Relaxed structures: R-3m RbSmS2(10-14) on P63/m PrBr3(10-10)

2 cells of RbSmS2(10-14) on 2 of PrBr3(10-10), with [1-210] along [1-210]; the film is strained by −1.4% and −4.1% in the plane and +1.1% along its normal. The learned potential PET-MAD placed the film on the substrate, for up to three pairs of terminations. DFT then relaxed up to 6 Å on each side of the interface, with the rest of the substrate held and the rest of the film rigid, and the same atoms of each slab alone.

The interface (36 Br, 12 Pr, 12 Rb, 24 S and 12 Sm atoms), relaxed in r2SCAN+rVV10:
96
Lattice="0 7.9343 0 -8.8832 0 0 0 0 51.2" pbc="T T F"
Br -7.769 4.937 6.808
Br -3.328 4.937 6.808
Br -7.768 1.821 8.3
Br -3.326 1.821 8.3
Pr -5.546 3.993 8.612
Pr -1.104 3.993 8.612
Br -5.549 7.062 8.931
Br -1.107 7.062 8.931
Br -7.77 4.796 10.593
Br -3.329 4.796 10.593
Pr -7.773 7.913 10.894
Pr -3.332 7.913 10.894
Br -5.553 2.075 11.132
Br -1.112 2.075 11.132
Br -5.552 6.673 12.627
Br -1.11 6.673 12.627
Br -7.773 1.261 13.809
Br -3.331 1.261 13.809
Br -7.773 5.832 15.266
Br -3.331 5.832 15.266
Pr -5.552 0 15.509
Pr -1.11 0 15.509
Br -5.552 3.126 15.857
Br -1.11 3.126 15.857
Br -7.773 0.841 17.45
Br -3.331 0.841 17.45
Pr -7.773 3.967 17.799
Pr -3.331 3.967 17.799
Br -5.552 6.069 18.041
Br -1.11 6.069 18.041
Br -5.552 2.706 19.499
Br -1.11 2.706 19.499
Br -7.773 5.228 20.681
Br -3.331 5.228 20.681
Br -7.756 1.877 22.073
Br -3.355 1.913 22.332
Pr -5.517 3.989 22.398
Pr -1.148 3.996 22.377
Br -5.415 7.099 22.74
Br -1.231 7.102 22.692
Br -7.778 4.761 24.209
Br -3.325 4.803 24.421
Pr -7.775 7.852 24.37
Br -1.001 2.066 24.996
Br -5.707 2.075 25.149
Pr -3.353 0.016 25.168
Br -0.85 6.661 26.224
Br -5.805 6.585 26.272
S -3.368 0.871 27.95
Rb -0.566 3.021 28.193
S -3.186 4.871 28.894
Sm -5.035 2.914 29.084
Sm -5.055 6.835 29.119
S -6.973 0.941 29.318
S -6.966 4.853 29.307
Rb -0.685 6.968 29.299
S -4.929 2.87 31.829
S -4.936 6.883 31.886
Sm -6.904 0.921 32.099
Rb -2.387 0.936 32.094
Sm -6.893 4.868 32.117
Rb -2.42 4.851 32.094
S -8.796 2.901 32.34
S -8.792 6.852 32.378
S -6.869 0.946 34.966
S -6.869 4.913 34.966
Sm -8.743 2.868 35.175
Rb -4.303 2.872 35.177
Sm -8.743 6.836 35.175
Rb -4.303 6.839 35.177
S -1.736 0.83 35.386
S -1.736 4.797 35.386
S -8.745 2.929 38.039
S -8.745 6.896 38.039
Rb -6.179 0.888 38.249
Sm -1.736 0.885 38.247
Rb -6.179 4.856 38.249
Sm -1.736 4.852 38.247
S -3.612 2.813 38.458
S -3.612 6.78 38.458
S -1.702 0.86 41.034
S -1.702 4.827 41.034
Rb -8.057 2.841 41.27
Sm -3.544 2.838 41.25
Rb -8.057 6.808 41.27
Sm -3.544 6.805 41.25
S -5.459 0.857 41.373
S -5.459 4.824 41.373
Sm -5.539 0.859 44.018
S -3.622 2.842 44.017
Sm -5.539 4.827 44.018
S -3.622 6.809 44.017
Rb -1.032 0.858 44.518
S -7.276 2.842 44.464
Rb -1.032 4.825 44.518
S -7.276 6.81 44.464

The strained slab of R-3m RbSmS2(10-14) alone (12 Rb, 24 S and 12 Sm atoms), relaxed in r2SCAN+rVV10:
48
Lattice="0 7.9343 0 -8.8832 0 0 0 0 28.8" pbc="T T F"
S -3.027 0.91 6.543
Rb -0.446 2.893 6.488
S -3.027 4.877 6.543
Rb -0.446 6.861 6.488
S -6.788 0.91 6.981
Sm -4.823 2.893 6.98
S -6.788 4.877 6.981
Sm -4.823 6.86 6.98
S -4.899 2.892 9.677
S -4.899 6.859 9.677
Sm -6.869 0.909 9.798
Rb -2.351 0.907 9.804
Sm -6.869 4.876 9.798
Rb -2.351 4.874 9.804
S -8.756 2.891 10.01
S -8.756 6.858 10.01
S -6.82 0.941 12.656
S -6.82 4.908 12.656
Sm -8.694 2.864 12.864
Rb -4.255 2.868 12.866
Sm -8.694 6.831 12.864
Rb -4.255 6.835 12.866
S -1.687 0.825 13.075
S -1.687 4.793 13.075
S -8.697 2.925 15.728
S -8.697 6.892 15.728
Rb -6.131 0.884 15.939
Sm -1.687 0.88 15.936
Sm -1.687 4.848 15.936
Rb -6.131 4.851 15.939
S -3.563 2.809 16.148
S -3.563 6.776 16.148
S -1.654 0.856 18.723
S -1.654 4.823 18.723
Sm -3.496 2.834 18.94
Sm -3.496 6.801 18.94
Rb -8.009 2.837 18.96
Rb -8.009 6.804 18.96
S -5.411 0.853 19.062
S -5.411 4.82 19.062
Sm -5.491 0.855 21.708
S -3.573 2.838 21.706
Sm -5.491 4.822 21.708
S -3.573 6.805 21.706
Rb -0.983 0.854 22.208
S -7.227 2.838 22.154
Rb -0.983 4.821 22.208
S -7.227 6.805 22.154
